Relaxed structures: R-3m Ti5Al2C3(0001) on P63mc AlN(0001)B

4 cells of Ti5Al2C3(0001) on 4 of AlN(0001)B, with [11-20] along [11-20]; the film is strained by +1.3% and +1.3% in the plane and −0.7% along its normal. The learned potential PET-MAD placed the film on the substrate, for up to three pairs of terminations. DFT then relaxed up to 6 Å on each side of the interface, with the rest of the substrate held and the rest of the film rigid, and the same atoms of each slab alone.

The interface (44 Al, 12 C, 36 N and 20 Ti atoms), relaxed in r2SCAN+rVV10:
112
Lattice="6.2031 0 0 3.1016 5.3721 0 0 0 50.4" pbc="T T F"
N 3.1 5.369 6.676
Al 1.361 0.788 7.759
Al 4.839 0.787 7.758
Al 3.099 3.798 7.76
N 3.099 1.789 8.123
Al 6.2 3.582 8.385
N 6.2 1.818 8.592
N 4.672 4.463 8.594
N 7.728 4.463 8.593
Al 3.1 1.791 10.235
Al 6.202 1.767 10.458
Al 4.63 4.489 10.46
Al 7.775 4.49 10.46
N 1.576 0.911 10.984
N 4.624 0.911 10.984
N 3.1 3.551 10.984
N 6.202 3.581 11.002
Al 1.551 0.895 12.887
Al 4.652 0.895 12.887
Al 3.102 3.581 12.887
Al 6.203 3.581 12.887
N 3.102 1.791 13.475
N 6.203 1.791 13.475
N 4.652 4.477 13.475
N 7.754 4.477 13.475
Al 3.102 1.791 15.373
Al 6.203 1.791 15.373
Al 4.652 4.477 15.373
Al 7.754 4.477 15.373
N 1.551 0.895 15.961
N 4.652 0.895 15.961
N 3.102 3.581 15.961
N 6.203 3.581 15.961
Al 1.551 0.895 17.859
Al 4.652 0.895 17.859
Al 3.102 3.581 17.859
Al 6.203 3.581 17.859
N 3.102 1.791 18.447
N 6.203 1.791 18.447
N 4.652 4.477 18.447
N 7.754 4.477 18.447
Al 3.102 1.791 20.345
Al 6.203 1.791 20.345
Al 4.652 4.477 20.345
Al 7.754 4.477 20.345
N 1.551 0.895 20.933
N 4.652 0.895 20.933
N 3.102 3.581 20.933
N 6.203 3.581 20.933
Al 1.551 0.895 22.83
Al 4.652 0.895 22.83
Al 3.102 3.581 22.83
Al 6.203 3.581 22.83
N 3.103 1.791 23.433
N 6.202 1.792 23.433
N 4.653 4.475 23.433
N 7.754 4.477 23.429
Al 3.108 1.794 25.326
Al 6.199 1.794 25.325
Al 4.653 4.471 25.325
Al 7.756 4.478 25.318
N 1.551 0.895 25.895
N 4.654 0.891 25.922
N 3.099 3.584 25.922
N 6.21 3.585 25.923
Al 4.659 0.823 27.825
Al 1.552 0.896 27.751
Al 3.043 3.623 27.825
Al 6.261 3.615 27.825
N 3.099 1.789 28.44
N 6.21 1.793 28.446
N 4.658 4.481 28.446
Ti 0.036 0.021 29.99
Ti 3.051 0.02 29.997
Ti 1.544 2.632 29.997
Ti 4.647 2.683 30.038
C 1.548 0.893 31.101
C 4.648 0.885 31.061
C 3.091 3.582 31.061
C 6.204 3.582 31.06
Ti 3.101 1.79 32.341
Ti 6.194 1.789 32.34
Ti 4.647 4.47 32.34
Ti 7.749 4.473 32.312
C 4.648 2.683 33.624
C 7.748 2.682 33.629
C 6.197 5.369 33.629
C 9.3 5.369 33.628
Ti 1.545 0.892 34.684
Ti 4.647 0.892 34.684
Ti 3.096 3.578 34.684
Ti 6.198 3.578 34.684
Al 3.096 1.787 36.959
Al 6.198 1.787 36.959
Al 4.647 4.473 36.959
Al 7.749 4.473 36.959
Ti 1.546 0.893 39.198
Ti 4.648 0.893 39.198
Ti 3.097 3.579 39.198
Ti 6.198 3.579 39.198
C 4.648 2.683 40.331
C 7.749 2.683 40.331
C 6.199 5.369 40.331
C 9.3 5.369 40.331
Ti 3.097 1.788 41.482
Ti 6.199 1.788 41.482
Ti 4.648 4.474 41.482
Ti 7.749 4.474 41.482
Al 1.551 0.893 43.695
Al 4.653 0.893 43.695
Al 3.102 3.579 43.695
Al 6.204 3.579 43.695

The strained slab of R-3m Ti5Al2C3(0001) alone (8 Al, 12 C and 20 Ti atoms), relaxed in r2SCAN+rVV10:
40
Lattice="6.2031 0 0 3.1016 5.3721 0 0 0 26.88" pbc="T T F"
Ti 3.104 0 6.595
Ti 1.553 2.685 6.595
Ti 4.654 2.685 6.595
Ti 3.104 5.371 6.595
C 1.554 0.895 7.593
C 4.656 0.895 7.593
C 3.105 3.581 7.593
C 6.206 3.581 7.593
Ti 3.105 1.791 8.921
Ti 6.207 1.791 8.921
Ti 4.655 4.477 8.921
Ti 7.757 4.477 8.921
C 1.553 2.685 10.192
C 4.655 2.685 10.192
C 3.104 5.371 10.192
C 6.206 5.371 10.192
Ti 1.554 0.895 11.252
Ti 4.655 0.895 11.252
Ti 3.104 3.581 11.252
Ti 6.206 3.581 11.252
Al 3.104 1.79 13.528
Al 6.206 1.79 13.528
Al 4.655 4.476 13.528
Al 7.757 4.476 13.528
Ti 1.554 0.896 15.766
Ti 4.656 0.896 15.766
Ti 3.105 3.582 15.766
Ti 6.207 3.582 15.766
C 0.004 0 16.9
C 3.105 0 16.9
C 1.554 2.686 16.9
C 4.656 2.686 16.9
Ti 3.105 1.79 18.05
Ti 6.207 1.79 18.05
Ti 4.656 4.477 18.05
Ti 7.758 4.477 18.05
Al 1.56 0.896 20.264
Al 4.661 0.896 20.264
Al 3.11 3.582 20.264
Al 6.212 3.582 20.264
